Relaxed point defects in YSe2 (Immm)

Each is one defect in a periodic cell, named by the atoms that it adds and removes. Nearby atoms may have rearranged, and its site needn't be the most stable one. Unless it was free, the lattice is the bulk crystal's, which may come from another functional.

One Se vacancy (Se31Y16, charge +2), loosely relaxed in r2SCAN+rVV10:
47
Lattice="-8.1236 5.6431 0 8.1236 5.6431 0 0 0 -13.2705" pbc="T T T"
Se 0.461 1.506 -13.262
Se -0.257 3.801 -13.224
Se -3.781 7.254 -13.239
Se -4.501 4.166 -13.13
Se -0.255 9.698 -13.149
Y 2.02 2.996 -11.384
Y 1.953 8.313 -11.353
Y -2.081 8.455 -11.272
Y -2.138 2.873 -11.2
Se 1.887 5.651 -10.673
Se 5.821 5.662 -10.689
Se -2.064 5.66 -10.491
Se 0.04 2.733 -9.414
Se -4.193 8.367 -9.395
Se 0.035 8.609 -9.367
Se 3.869 8.579 -9.356
Y 3.843 5.601 -8.688
Y 7.665 5.656 -8.684
Y -0.033 5.668 -8.604
Y -3.953 5.622 -8.407
Se -6.408 6.543 -7.173
Se 5.667 6.823 -6.887
Se 1.818 6.829 -6.712
Se -1.734 4.491 -6.602
Se 2.204 4.46 -6.591
Se -2.154 6.846 -6.6
Se 6.3 4.533 -6.477
Se -5.617 4.434 -6.264
Y -7.933 5.608 -4.631
Y 0.129 5.644 -4.602
Y 4.122 5.636 -4.618
Y -3.852 5.681 -4.453
Se 0.088 2.773 -4.04
Se -4.019 2.818 -3.947
Se -3.995 8.458 -3.937
Se 0.035 8.464 -3.914
Se 2.113 5.649 -2.667
Se 6.189 5.646 -2.737
Se -5.991 5.651 -2.671
Se -1.843 5.609 -2.59
Y -1.931 2.772 -2.115
Y 2.071 2.809 -2.058
Y -1.982 8.498 -1.969
Y 2.08 8.502 -2.011
Se 3.888 3.961 -0.091
Se 0.165 7.347 -0.106
Se 4.265 7.503 -0.025

One Se vacancy (Se31Y16, charge -2), loosely relaxed in r2SCAN+rVV10:
47
Lattice="-8.1236 5.6431 0 8.1236 5.6431 0 0 0 -13.2705" pbc="T T T"
Y -2.02 8.466 -11.294
Y 2.019 8.462 -11.259
Y -2.053 2.82 -11.249
Y 2.045 2.82 -11.222
Se -2.01 5.63 -10.59
Se 6.112 5.654 -10.584
Se 2.022 5.633 -10.463
Se -6.101 5.652 -10.469
Se -4.019 8.464 -9.367
Se -0.006 8.467 -9.383
Se 4.042 8.462 -9.36
Se -0.005 2.824 -9.344
Y -3.952 5.646 -8.537
Y -0.098 5.633 -8.524
Y 4.17 5.645 -8.534
Y 8.025 5.649 -8.526
Se -2.023 4.228 -6.641
Se -5.991 4.471 -6.631
Se 2.102 4.464 -6.645
Se -6.174 6.822 -6.649
Se 1.976 6.819 -6.637
Se -2.039 7.054 -6.64
Se 6.061 7.058 -6.641
Se -2 9.874 -6.641
Y -0.099 5.631 -4.758
Y 8.027 5.648 -4.758
Y -3.953 5.649 -4.744
Y 4.168 5.645 -4.748
Se -0.012 2.824 -3.939
Se -4.018 8.464 -3.919
Se -0.008 8.467 -3.9
Se 4.044 8.464 -3.92
Se 2.02 5.633 -2.819
Se -6.102 5.655 -2.813
Se -2.01 5.63 -2.693
Se 6.113 5.655 -2.7
Y 2.048 2.822 -2.065
Y -2.049 2.822 -2.029
Y -2.016 8.468 -1.989
Y 2.022 8.464 -2.022
Se 0.006 2.818 -0.006
Se -4.058 3.992 -0.005
Se 3.982 4.009 -0.002
Se -4.081 7.295 -0.007
Se 0.035 7.26 -0.005
Se 4.127 7.278 -0.007
Se -0.008 9.671 -0.006

One Se vacancy (Se31Y16, charge -4), loosely relaxed in r2SCAN+rVV10:
47
Lattice="-8.1236 5.6431 0 8.1236 5.6431 0 0 0 -13.2705" pbc="T T T"
Y -2.117 8.494 -11.391
Y 2.106 8.492 -11.364
Y -2.162 2.85 -11.35
Y 2.141 2.846 -11.327
Se -2.017 5.656 -10.574
Se 6.102 5.687 -10.572
Se -6.093 5.68 -10.457
Se 2.028 5.659 -10.459
Se -0.005 8.493 -9.472
Se -0.005 2.85 -9.439
Se -4.02 8.49 -9.352
Se -4.092 2.848 -9.35
Y -0.089 5.66 -8.556
Y 8.031 5.679 -8.559
Y -3.95 5.671 -8.54
Y 4.169 5.673 -8.54
Se 2.038 4.49 -6.65
Se -6.168 6.852 -6.653
Se -2.046 1.443 -6.635
Se -2.02 4.256 -6.637
Se 6.125 4.263 -6.638
Se -6.013 4.499 -6.62
Se 2.02 6.847 -6.625
Se -2.019 7.079 -6.635
Y -3.953 5.673 -4.732
Y -0.089 5.657 -4.717
Y 4.165 5.67 -4.734
Y 8.032 5.68 -4.717
Se -4.092 2.847 -3.92
Se -4.022 8.49 -3.924
Se -0.013 2.849 -3.837
Se -0.009 8.492 -3.797
Se -6.093 5.687 -2.815
Se 2.029 5.66 -2.814
Se -2.016 5.659 -2.7
Se 6.102 5.688 -2.704
Y 2.141 2.849 -1.95
Y -2.158 2.851 -1.919
Y -2.117 8.497 -1.881
Y 2.109 8.495 -1.907
Se -0.004 2.827 0.001
Se -4.066 4.263 0.001
Se 4.036 4.26 0
Se -4.08 7.08 -0.002
Se 4.055 7.081 -0.002
Se 0.004 7.293 -0.001
Se 0.007 9.7 0

One Se vacancy (Se31Y16, charge -3, atomic moments summing to 0.6 μB), loosely relaxed in r2SCAN+rVV10:
47
Lattice="-8.1236 5.6431 0 8.1236 5.6431 0 0 0 -13.2705" pbc="T T T"
Y -2.106 2.822 -11.302
Y 2.092 2.82 -11.28
Y -2.064 8.465 -11.341
Y 2.059 8.463 -11.311
Se -2.015 5.628 -10.583
Se 6.104 5.657 -10.582
Se 2.027 5.63 -10.459
Se -6.095 5.653 -10.46
Se -0.005 2.824 -9.396
Se -4.019 8.462 -9.365
Se -0.005 8.467 -9.426
Se 4.04 8.462 -9.358
Y -3.949 5.648 -8.538
Y -0.094 5.625 -8.544
Y 4.171 5.647 -8.537
Y 8.027 5.65 -8.548
Se -6.225 6.825 -6.652
Se -2.002 4.227 -6.642
Se -5.954 4.478 -6.629
Se 2.141 4.463 -6.642
Se 1.93 6.814 -6.639
Se -2.038 7.051 -6.641
Se 6.061 7.058 -6.641
Se -1.981 9.877 -6.642
Y -0.095 5.624 -4.737
Y 4.171 5.647 -4.746
Y 8.028 5.649 -4.737
Y -3.948 5.651 -4.741
Se -0.012 2.823 -3.888
Se -4.022 8.463 -3.92
Se -0.007 8.467 -3.855
Se 4.038 8.462 -3.921
Se 2.028 5.631 -2.823
Se -6.095 5.657 -2.821
Se -2.013 5.63 -2.698
Se 6.107 5.657 -2.702
Y -2.103 2.822 -1.977
Y 2.093 2.822 -2.007
Y 2.063 8.465 -1.969
Y -2.061 8.468 -1.943
Se -0.002 2.819 -0.006
Se -4.051 4.109 -0.006
Se 4.034 4.11 -0.005
Se -4.085 7.18 -0.005
Se 4.074 7.176 -0.006
Se 0.013 7.262 -0.006
Se 0.004 9.67 -0.006

One interstitial Y atom (Se32Y17, charge +3), loosely relaxed in r2SCAN+rVV10:
49
Lattice="-8.1236 5.6431 0 8.1236 5.6431 0 0 0 -13.2705" pbc="T T T"
Y -2.214 6.052 -13.268
Se 0.077 4.068 -13.197
Se -4.86 7.148 -13.235
Se 4.174 7.332 -13.194
Se 0.275 7.606 -12.949
Y -1.996 2.786 -11.226
Y 1.934 2.842 -11.1
Y 2.227 8.514 -11.042
Y -1.768 8.683 -10.875
Se 2.066 5.666 -10.596
Se -6.136 5.654 -10.487
Se -2.014 5.735 -10.543
Se 6.128 5.716 -10.524
Se -0.075 2.881 -9.255
Se 4.077 2.875 -9.337
Se -3.905 2.898 -9.206
Se 0.226 8.498 -9.082
Y 0.012 0.074 -8.55
Y -4.088 5.738 -8.584
Y 0.112 5.671 -8.598
Y 4.091 5.687 -8.622
Se 1.811 1.306 -6.658
Se 2.288 4.458 -6.717
Se -1.76 4.589 -6.668
Se 6.301 4.504 -6.634
Se -5.902 4.602 -6.645
Se 1.85 6.798 -6.568
Se 5.839 6.839 -6.605
Se -2.351 6.897 -6.566
Y 0.006 0.11 -4.732
Y 0.069 5.64 -4.659
Y -4.133 5.674 -4.66
Y 3.991 5.701 -4.651
Se 0.254 8.495 -4.233
Se 3.842 2.872 -4.061
Se -0.144 2.884 -3.954
Se -4.078 2.88 -3.926
Se -6.155 5.68 -2.783
Se 6.089 5.721 -2.782
Se -2.032 5.72 -2.707
Y -1.945 8.619 -2.707
Se 2.017 5.67 -2.644
Y 1.871 2.845 -2.103
Y -2.109 2.767 -2.01
Y 1.982 8.508 -2.046
Se -0.345 9.776 -0.546
Se -3.083 8.788 -0.138
Se -0.203 1.69 -0.021
Se -4.289 4.052 -0.011

One interstitial Se atom (Se33Y16, charge +2), loosely relaxed in r2SCAN+rVV10:
49
Lattice="-8.1236 5.6431 0 8.1236 5.6431 0 0 0 -13.2705" pbc="T T T"
Se -0.1 1.727 -13.154
Se 0.107 4.103 -13.22
Se 0.265 9.509 -13.208
Se 3.988 7.015 -13.147
Se -4.45 7.605 -12.464
Y -2.127 2.84 -11.221
Y 2.102 8.475 -11.208
Y -1.943 8.592 -11.2
Y 1.622 3.017 -10.951
Se -6.143 5.702 -10.586
Se -2.084 5.704 -10.56
Se 1.956 5.727 -10.483
Se 6.099 5.703 -10.492
Se 3.993 2.899 -9.374
Se 0.053 8.52 -9.294
Se -4.067 2.872 -9.248
Se -0.264 2.872 -9.081
Y -4.105 5.721 -8.66
Y -0.007 0.011 -8.592
Y 4.031 5.688 -8.612
Y -0.108 5.757 -8.607
Se 1.827 6.833 -6.672
Se -2.323 6.937 -6.673
Se -5.821 4.543 -6.595
Se 6.399 4.451 -6.559
Se -1.805 4.603 -6.551
Se 5.877 6.784 -6.579
Se -6.341 6.876 -6.63
Se 2.342 4.504 -6.521
Y -0.022 0.113 -4.677
Y -3.964 5.638 -4.692
Y 0.132 5.717 -4.662
Y 4.126 5.655 -4.577
Se -4.015 2.833 -3.877
Se 4.019 2.807 -3.911
Se 0.083 2.858 -3.862
Se 0.228 8.607 -3.883
Se -1.893 5.597 -2.799
Se 2.066 5.638 -2.679
Se 6.189 5.66 -2.667
Se -5.991 5.547 -2.484
Y -1.936 8.538 -2.128
Y -1.977 2.77 -1.949
Y 2.047 2.998 -1.879
Y 2.176 8.279 -1.849
Se -4.109 6.377 -1.132
Se -3.941 3.844 -0.051
Se 4.289 4.146 -0.094
Se -0.475 7.238 -0.043

One interstitial Se atom (Se33Y16, charge -2), relaxed in r2SCAN+rVV10:
49
Lattice="-8.1236 5.6431 0 8.1236 5.6431 0 0 0 -13.2705" pbc="T T T"
Se 0.023 4.033 -13.257
Se -4.105 4.087 -13.256
Se -1.98 5.639 -13.255
Se -4.046 7.272 -13.256
Se -0.016 7.297 -13.258
Se -0.03 1.317 -13.24
Se -0.03 10.014 -13.242
Y -2.028 2.652 -11.338
Y 2.07 2.806 -11.288
Y 2.056 8.473 -11.296
Y -2.029 8.659 -11.347
Se -2.004 5.632 -10.599
Se 2.135 5.635 -10.578
Se -6.1 5.643 -10.515
Se 6.113 5.654 -10.367
Se -4.043 2.839 -9.381
Se 0.01 2.84 -9.388
Se -0.017 8.465 -9.369
Se -4.005 8.449 -9.344
Y 0.271 5.704 -8.61
Y -8.016 5.669 -8.488
Y -4.213 5.668 -8.5
Y 4.014 5.653 -8.495
Se -1.862 4.578 -7.123
Se 2.005 1.436 -6.605
Se -6.077 4.244 -6.615
Se 2.057 4.251 -6.634
Se 6.144 4.478 -6.635
Se 6.043 6.858 -6.607
Se 2.017 7.085 -6.624
Se -2.196 6.74 -6.128
Y 3.955 5.663 -4.756
Y 0.043 0.035 -4.742
Y 0.15 5.659 -4.734
Y -4.332 5.628 -4.634
Se 4.062 2.845 -3.869
Se -4.043 2.868 -3.886
Se -0.043 2.877 -3.884
Se -0.016 8.493 -3.852
Se 6.067 5.686 -2.871
Se -6.195 5.696 -2.663
Se 2.042 5.688 -2.723
Se -2.041 5.689 -2.645
Y 2.035 2.874 -1.953
Y -2.043 2.685 -1.905
Y 2.034 8.502 -1.947
Y -2.042 8.686 -1.897
Se 4.081 4.374 -0.001
Se 4.063 6.987 0

One interstitial Se atom (Se33Y16, charge -4), relaxed in r2SCAN+rVV10:
49
Lattice="-8.1236 5.6431 0 8.1236 5.6431 0 0 0 -13.2705" pbc="T T T"
Se 0 1.29 -13.263
Se -4.053 7.258 -13.269
Se -0.002 9.986 -13.262
Y -2.039 8.644 -11.351
Y -2.038 2.634 -11.342
Y 2.043 2.815 -11.261
Y 2.033 8.461 -11.261
Se -2.017 5.65 -10.616
Se -6.087 5.642 -10.447
Se 2.024 5.641 -10.448
Se 6.088 5.643 -10.399
Se -4.029 2.83 -9.396
Se -0.027 2.828 -9.402
Se -4.029 8.457 -9.392
Se -0.03 8.46 -9.398
Y -4.094 5.643 -8.451
Y -8.116 5.644 -8.431
Y 0.039 5.642 -8.441
Y 4.054 5.643 -8.43
Se -2.029 1.412 -6.632
Se -6.075 4.23 -6.633
Se -2.027 4.232 -6.628
Se 2.019 4.229 -6.634
Se 6.097 4.236 -6.631
Se -6.08 7.059 -6.632
Se -2.028 7.055 -6.626
Se 2.021 7.059 -6.633
Y -8.113 5.645 -4.838
Y -4.116 5.641 -4.844
Y 0.058 5.646 -4.828
Y 4.057 5.644 -4.841
Se -4.022 2.835 -3.869
Se -0.028 2.835 -3.857
Se -4.021 8.455 -3.875
Se -0.03 8.459 -3.861
Se 6.095 5.645 -2.868
Se -6.083 5.644 -2.822
Se 2.034 5.643 -2.817
Se -2.029 5.662 -2.637
Y 2.056 2.816 -2.002
Y 2.045 8.465 -2.001
Y -2.029 2.618 -1.916
Y -2.032 8.664 -1.905
Se 0.03 4.007 -0.004
Se -4.104 4.052 0.001
Se 4.058 4.352 0.001
Se -1.989 5.607 -0.038
Se 4.046 6.958 0
Se -0.001 7.272 -0.004

One interstitial Se atom (Se33Y16, charge +1, atomic moments summing to 0.7 μB), loosely relaxed in r2SCAN+rVV10:
49
Lattice="-8.1236 5.6431 0 8.1236 5.6431 0 0 0 -13.2705" pbc="T T T"
Se 0.113 4.075 -13.261
Se 4.01 7.058 -13.192
Se -0.068 1.705 -13.138
Se -0.425 7.284 -13.135
Se -4.318 7.664 -12.316
Y -2.145 2.881 -11.276
Y 2.08 8.493 -11.288
Y -1.937 8.682 -11.129
Y 1.63 3.033 -10.964
Se -6.155 5.721 -10.571
Se -2.076 5.723 -10.567
Se 1.956 5.746 -10.482
Se 6.089 5.757 -10.475
Se -4.089 2.89 -9.304
Se 3.989 2.937 -9.307
Se 0.092 8.547 -9.287
Se -0.275 2.895 -9.113
Y -4.107 5.724 -8.668
Y -0.004 0.043 -8.574
Y 4.016 5.72 -8.589
Y -0.112 5.769 -8.6
Se 1.802 6.824 -6.662
Se -2.35 6.915 -6.694
Se -5.83 4.529 -6.647
Se 6.379 4.452 -6.59
Se -1.799 4.593 -6.565
Se 5.848 6.78 -6.559
Se -6.355 6.857 -6.594
Se 2.327 4.499 -6.525
Y -4.008 5.622 -4.674
Y -0.007 0.018 -4.634
Y 0.138 5.645 -4.627
Y 4.126 5.606 -4.556
Se -3.981 2.793 -3.929
Se 0.065 2.809 -3.856
Se -4.06 8.428 -3.9
Se 0.118 8.467 -3.922
Se -1.923 5.553 -2.806
Se -6.08 5.544 -2.71
Se 6.165 5.614 -2.654
Se 2.082 5.602 -2.647
Y 2.178 8.342 -1.972
Y -1.937 8.471 -2.046
Y -1.99 2.75 -1.947
Y 2.076 2.852 -1.907
Se -3.958 6.489 -0.941
Se -3.96 3.934 -0.106
Se 4.261 4.202 -0.065
Se 0.291 9.552 -0.063

One interstitial Se atom (Se33Y16, charge -5, atomic moments summing to 0.7 μB), loosely relaxed in r2SCAN+rVV10:
49
Lattice="-8.1236 5.6431 0 8.1236 5.6431 0 0 0 -13.2705" pbc="T T T"
Se -0.006 1.304 -13.266
Se -4.101 4.075 -13.267
Se -4.034 7.224 -13.268
Se -0.013 9.974 -13.266
Y -2.037 2.685 -11.324
Y 2.045 2.813 -11.284
Y 2.035 8.46 -11.286
Y -2.038 8.609 -11.333
Se -6.07 5.641 -10.436
Se -2.027 5.648 -10.388
Se 2.005 5.641 -10.438
Se 6.087 5.647 -10.405
Se -4.052 2.822 -9.402
Se -0.005 2.82 -9.41
Se -4.05 8.468 -9.397
Se -0.008 8.471 -9.407
Y -8.114 5.645 -8.429
Y -4.077 5.645 -8.417
Y 0.017 5.645 -8.41
Y 4.048 5.645 -8.428
Se -2.03 1.411 -6.632
Se 2.033 1.415 -6.633
Se -6.088 4.231 -6.635
Se -2.028 4.231 -6.633
Se 2.033 4.23 -6.635
Se 6.096 4.236 -6.633
Se -2.03 7.058 -6.633
Se 2.033 7.059 -6.633
Y -4.077 5.644 -4.855
Y 0.021 5.646 -4.854
Y -8.107 5.644 -4.838
Y 4.052 5.644 -4.839
Se -4.048 2.821 -3.868
Se -0.003 2.822 -3.855
Se -4.046 8.47 -3.871
Se -0.006 8.47 -3.855
Se -2.027 5.65 -2.88
Se 6.096 5.647 -2.863
Se -6.065 5.643 -2.829
Se 2.009 5.643 -2.83
Y 2.058 2.815 -1.982
Y 2.047 8.463 -1.981
Y -2.029 2.684 -1.943
Y -2.032 8.612 -1.932
Se 0.037 4.03 0
Se 4.064 4.335 0.001
Se -1.978 5.592 -0.003
Se 4.05 6.973 0
Se -0.017 7.245 -0.001

Y in place of one Se atom (Se31Y17, charge +1), loosely relaxed in r2SCAN+rVV10:
48
Lattice="-8.1236 5.6431 0 8.1236 5.6431 0 0 0 -13.2705" pbc="T T T"
Se -0.388 9.687 -13.22
Y -2.197 2.817 -11.292
Y 2.11 3.074 -11.257
Y 2.081 8.367 -11.311
Y -2.181 8.502 -11.279
Se -6.195 5.704 -10.553
Se -2.141 5.665 -10.626
Se 5.963 5.695 -10.559
Se 1.904 5.704 -10.542
Se -0.066 2.884 -9.415
Se -0.046 8.527 -9.438
Se -4.138 2.876 -9.303
Se 4.017 2.874 -9.278
Y -0.157 5.685 -8.681
Y 7.954 5.69 -8.669
Y -4.134 5.681 -8.624
Y 3.932 5.702 -8.615
Se 1.666 1.218 -6.796
Se 1.67 6.835 -6.738
Se 5.806 6.829 -6.709
Se -2.344 6.865 -6.726
Se -1.797 4.54 -6.552
Se 6.345 4.501 -6.567
Se 2.275 4.526 -6.539
Se -5.806 4.573 -6.489
Y -0.003 0.084 -4.668
Y -3.93 5.683 -4.602
Y 0.006 5.702 -4.612
Y 4.118 5.68 -4.645
Se 4.082 2.844 -3.979
Se -4.063 2.853 -3.981
Se -0.006 2.878 -3.871
Se 0.008 8.521 -3.849
Se 2.04 5.704 -2.755
Se -6.092 5.706 -2.744
Se 6.128 5.692 -2.721
Se -1.984 5.655 -2.612
Y -2.128 2.812 -1.984
Y 2.158 3.074 -2.02
Y 2.144 8.366 -1.99
Y -2.099 8.508 -1.98
Se 0.072 2.547 -0.007
Se -4.147 4.15 -0.007
Se 3.946 4.397 0
Y -6.336 5.838 -0.017
Se 4.025 7.014 -0.004
Se -4.053 7.291 -0.008
Se 0.124 7.345 -0.036

Y in place of one Se atom (Se31Y17, charge +3), loosely relaxed in r2SCAN+rVV10:
48
Lattice="-8.1236 5.6431 0 8.1236 5.6431 0 0 0 -13.2705" pbc="T T T"
Se 0.037 3.111 -13.26
Y 0.02 0.327 -13.242
Se 0.682 6.802 -13.08
Se 4.499 7.305 -13.086
Y -2.063 3.027 -11.157
Y 2.138 3.023 -11.228
Y -2.119 8.449 -11.21
Y 2.08 8.429 -11.25
Se -6.238 5.737 -10.897
Se 6.248 5.725 -10.821
Se -2.064 5.732 -10.583
Se 2.077 5.693 -10.464
Se -0.014 8.547 -9.384
Se -4.08 2.912 -9.289
Se 0.053 2.902 -9.339
Se 4.086 2.902 -9.269
Y 0.006 0.077 -8.705
Y -4.145 5.72 -8.663
Y -0.029 5.719 -8.604
Y 4.145 5.725 -8.634
Se 1.73 1.226 -6.733
Se -2.402 6.785 -6.657
Se 1.69 6.934 -6.656
Se 5.841 6.96 -6.671
Se -1.727 4.487 -6.596
Se 2.4 4.646 -6.63
Se 6.396 4.627 -6.63
Se -5.815 4.549 -6.544
Y -0.003 5.705 -4.655
Y 4.164 5.742 -4.653
Y 0.057 0.083 -4.605
Y -4.056 5.683 -4.559
Se 3.971 2.878 -4.096
Se -0.073 8.538 -3.955
Se -4.124 2.882 -3.929
Se -0.032 2.889 -3.919
Se 2.086 5.693 -2.812
Se -2.001 5.731 -2.63
Se 6.251 5.742 -2.496
Se -6.231 5.726 -2.392
Y -2.243 8.503 -2.177
Y 2.066 3 -2.08
Y -2.149 2.994 -2.03
Y 1.941 8.356 -2.033
Se -4.329 3.928 -0.132
Se 3.935 4.171 -0.054
Se -0.334 8.91 -0.141
Se -4.065 7.443 -0.019

Y in place of one Se atom (Se31Y17, charge -1), relaxed in r2SCAN+rVV10:
48
Lattice="-8.1236 5.6431 0 8.1236 5.6431 0 0 0 -13.2705" pbc="T T T"
Y 2.165 2.818 -11.266
Y -2.094 8.371 -11.256
Y 2.147 8.509 -11.266
Y -2.117 3.114 -11.209
Se -6.038 5.696 -10.552
Se 2.072 5.668 -10.616
Se 6.157 5.719 -10.511
Se -1.979 5.726 -10.395
Se 0.046 2.889 -9.395
Se 0.043 8.53 -9.422
Se -4.048 2.867 -9.284
Se 4.108 2.887 -9.304
Y -7.947 5.729 -8.536
Y -4.13 5.692 -8.488
Y 0.174 5.717 -8.541
Y 3.961 5.682 -8.526
Se 6.372 4.514 -6.661
Se -1.792 4.552 -6.654
Se 2.021 1.481 -6.637
Se -6.033 4.293 -6.639
Se 2.115 4.286 -6.638
Se 5.909 6.843 -6.62
Se -2.184 6.893 -6.619
Se 2.022 7.119 -6.637
Y -7.963 5.726 -4.751
Y -4.145 5.695 -4.781
Y 0.162 5.715 -4.745
Y 3.948 5.684 -4.739
Se -4.055 2.871 -3.992
Se 4.105 2.889 -3.97
Se 0.037 2.887 -3.884
Se 0.037 8.532 -3.856
Se -1.981 5.729 -2.884
Se 6.149 5.72 -2.766
Se -6.055 5.703 -2.724
Se 2.059 5.673 -2.658
Y -2.118 3.118 -2.067
Y 2.162 2.822 -2.014
Y -2.092 8.375 -2.017
Y 2.144 8.511 -2.013
Se -0.072 2.56 -0.005
Se 4.138 4.151 -0.001
Se -3.924 4.424 -0.002
Y 6.317 5.836 -0.005
Se -3.991 7.019 -0.004
Se 4.058 7.32 -0.004
Se -0.128 7.355 -0.002
Se 0.396 9.697 -0.006

Y in place of one Se atom (Se31Y17, charge -3), relaxed in r2SCAN+rVV10:
48
Lattice="-8.1236 5.6431 0 8.1236 5.6431 0 0 0 -13.2705" pbc="T T T"
Se -4.114 7.122 -13.255
Se 4.121 7.122 -13.255
Se -0.001 2.981 -13.227
Se -4.125 4.309 -13.223
Se 4.121 4.307 -13.222
Se -0.024 9.638 -12.975
Y -2.169 2.861 -11.214
Y 2.163 2.863 -11.214
Y -2.15 8.451 -11.242
Y 2.139 8.453 -11.248
Se -6.091 5.684 -10.491
Se -2.037 5.653 -10.483
Se 2.038 5.654 -10.482
Se 6.094 5.683 -10.49
Se 0.001 2.849 -9.394
Se 0 8.478 -9.432
Se -4.092 2.851 -9.268
Se 4.089 2.852 -9.264
Y 0.001 0.041 -8.518
Y -4.063 5.671 -8.462
Y 0.001 5.654 -8.481
Y 4.064 5.673 -8.462
Se -2.017 1.433 -6.588
Se 2.016 1.434 -6.589
Se -1.988 4.25 -6.582
Se 1.989 4.249 -6.582
Se -6.092 4.255 -6.63
Se 6.096 4.255 -6.63
Se -2.005 7.084 -6.622
Se 2.007 7.084 -6.622
Y 0.003 11.248 -4.968
Y -3.995 5.663 -4.907
Y 4 5.661 -4.909
Y 0.002 5.747 -4.841
Se -3.995 8.481 -3.939
Se 3.996 8.482 -3.94
Se -0.001 8.546 -3.767
Se 0.001 2.624 -3.54
Se -5.975 5.627 -2.777
Se 5.978 5.629 -2.787
Se -2.003 5.71 -2.8
Se 2.009 5.708 -2.8
Y -2.358 3.129 -1.915
Y 2.361 3.125 -1.914
Y -2.119 8.423 -1.876
Y 2.126 8.422 -1.882
Y -0.002 0.616 -1.408
Se 0.019 7.274 -0.098

Y in place of one Se atom (Se31Y17, charge -4, atomic moments summing to 0.7 μB), relaxed in r2SCAN+rVV10:
48
Lattice="-8.1236 5.6431 0 8.1236 5.6431 0 0 0 -13.2705" pbc="T T T"
Se -4.119 7.121 -13.256
Se 4.124 7.121 -13.256
Se 0 3.04 -13.237
Se -4.129 4.305 -13.221
Se 4.126 4.304 -13.221
Se -0.015 9.799 -13.056
Y -2.061 8.439 -11.311
Y 2.053 8.439 -11.314
Y -2.187 2.854 -11.223
Y 2.181 2.857 -11.224
Se -2.036 5.64 -10.468
Se 2.038 5.641 -10.466
Se -6.086 5.681 -10.478
Se 6.087 5.68 -10.473
Se 0.001 2.847 -9.402
Se 0.001 8.478 -9.414
Se -3.987 8.488 -9.307
Se 3.986 8.487 -9.307
Y 0.001 0.047 -8.52
Y 0 5.645 -8.474
Y -4.063 5.666 -8.469
Y 4.064 5.668 -8.467
Se -2.024 1.438 -6.587
Se 2.024 1.438 -6.589
Se -2.002 4.242 -6.585
Se 2.003 4.242 -6.586
Se -6.098 4.259 -6.627
Se 6.103 4.259 -6.628
Se -2.003 7.072 -6.617
Se 2.004 7.072 -6.619
Y 0.003 11.263 -4.956
Y -4.004 5.668 -4.897
Y 4.007 5.667 -4.899
Y 0.002 5.707 -4.819
Se -3.938 8.491 -3.909
Se 3.936 8.491 -3.906
Se -0.001 8.526 -3.785
Se 0 2.687 -3.582
Se -5.991 5.647 -2.786
Se 5.995 5.648 -2.795
Se -2.024 5.717 -2.806
Se 2.03 5.716 -2.807
Y -2.378 3.132 -1.93
Y 2.381 3.13 -1.931
Y -2.024 8.42 -1.804
Y 2.026 8.42 -1.804
Y -0.001 0.658 -1.382
Se 0.013 7.04 -0.019

Se in place of one Y atom (Se33Y15, charge +1), loosely relaxed in r2SCAN+rVV10:
48
Lattice="-8.1236 5.6431 0 8.1236 5.6431 0 0 0 -13.2705" pbc="T T T"
Se 0.288 1.69 -13.158
Se 4.366 7.262 -13.159
Se -3.776 7.303 -13.141
Se 0.282 7.29 -13.132
Y -1.975 2.866 -11.3
Y 2.143 8.405 -11.26
Y 2.13 2.832 -11.248
Y -1.94 8.439 -11.247
Se -6.091 5.606 -10.689
Se 6.127 5.649 -10.674
Se -1.979 5.637 -10.479
Se 1.999 5.615 -10.476
Se 0.028 2.666 -9.288
Se -3.985 2.809 -9.344
Se -3.992 8.459 -9.334
Se 0.104 8.616 -9.259
Se -8.109 5.65 -9.082
Y -4.074 5.606 -8.556
Y 0.011 5.655 -8.589
Y 4.099 5.659 -8.555
Se 6.498 4.719 -7.06
Se -6.466 6.57 -7.07
Se -1.8 4.455 -6.657
Se 2.242 4.469 -6.615
Se -2.273 6.804 -6.59
Se 1.787 6.821 -6.622
Se -5.7 4.41 -6.397
Se 5.664 6.853 -6.393
Y 8.108 5.632 -4.728
Y -0.038 5.636 -4.646
Y -4.02 5.648 -4.506
Y 3.941 5.619 -4.51
Se -0.052 2.791 -3.994
Se 3.96 2.808 -3.977
Se -0.112 8.478 -3.991
Se 3.983 8.455 -3.879
Se 6.096 5.619 -2.729
Se -6.166 5.663 -2.707
Se -2 5.633 -2.635
Se 1.916 5.664 -2.636
Y -2.14 8.459 -2.053
Y -2.074 2.766 -2.038
Y 1.908 2.811 -2.039
Y 1.87 8.494 -2.033
Se -4.343 3.934 -0.062
Se -0.31 3.997 -0.114
Se 3.757 3.967 -0.096
Se -0.326 9.593 -0.117

Se in place of one Y atom (Se33Y15, charge -1), loosely relaxed in r2SCAN+rVV10:
48
Lattice="-8.1236 5.6431 0 8.1236 5.6431 0 0 0 -13.2705" pbc="T T T"
Se 0.036 4.045 -13.259
Se -0.029 7.224 -13.257
Se -4.13 4.238 -13.196
Se 4.125 4.234 -13.2
Se -4.106 7.042 -13.199
Se 4.097 7.052 -13.21
Y -2.151 2.887 -11.458
Y 2.172 2.886 -11.438
Y -2.123 8.372 -11.407
Y 2.114 8.373 -11.426
Se -6.169 5.637 -10.707
Se 6.185 5.639 -10.697
Se -2.014 5.618 -10.473
Se 2.035 5.618 -10.471
Se 0.009 2.685 -9.503
Se 0.002 8.591 -9.456
Se 4.067 8.446 -9.412
Se -4.056 8.448 -9.35
Se 0.013 0.12 -9.249
Y 0.021 5.807 -8.642
Y -4.08 5.609 -8.54
Y 4.111 5.64 -8.537
Se -1.633 4.432 -6.74
Se -6.259 6.603 -6.707
Se 2.216 4.536 -6.642
Se 6.18 4.604 -6.597
Se -2.259 6.739 -6.585
Se 1.75 6.895 -6.618
Se 5.732 6.942 -6.553
Se -5.632 4.308 -6.52
Y -0.004 5.647 -4.599
Y 4.094 5.643 -4.601
Y 8.091 5.651 -4.632
Y -4.129 5.663 -4.544
Se 4.045 2.822 -3.91
Se -4.062 2.83 -3.839
Se 0.008 2.816 -3.844
Se -0.025 8.477 -3.831
Se -6.162 5.644 -2.678
Se -2.043 5.642 -2.684
Se 2.033 5.646 -2.694
Se 6.112 5.646 -2.686
Y -2.084 2.828 -1.908
Y 2.094 2.831 -1.919
Y -2.114 8.459 -1.912
Y 2.083 8.454 -1.902
Se -0.005 1.69 -0.027
Se -0.005 9.58 -0.009
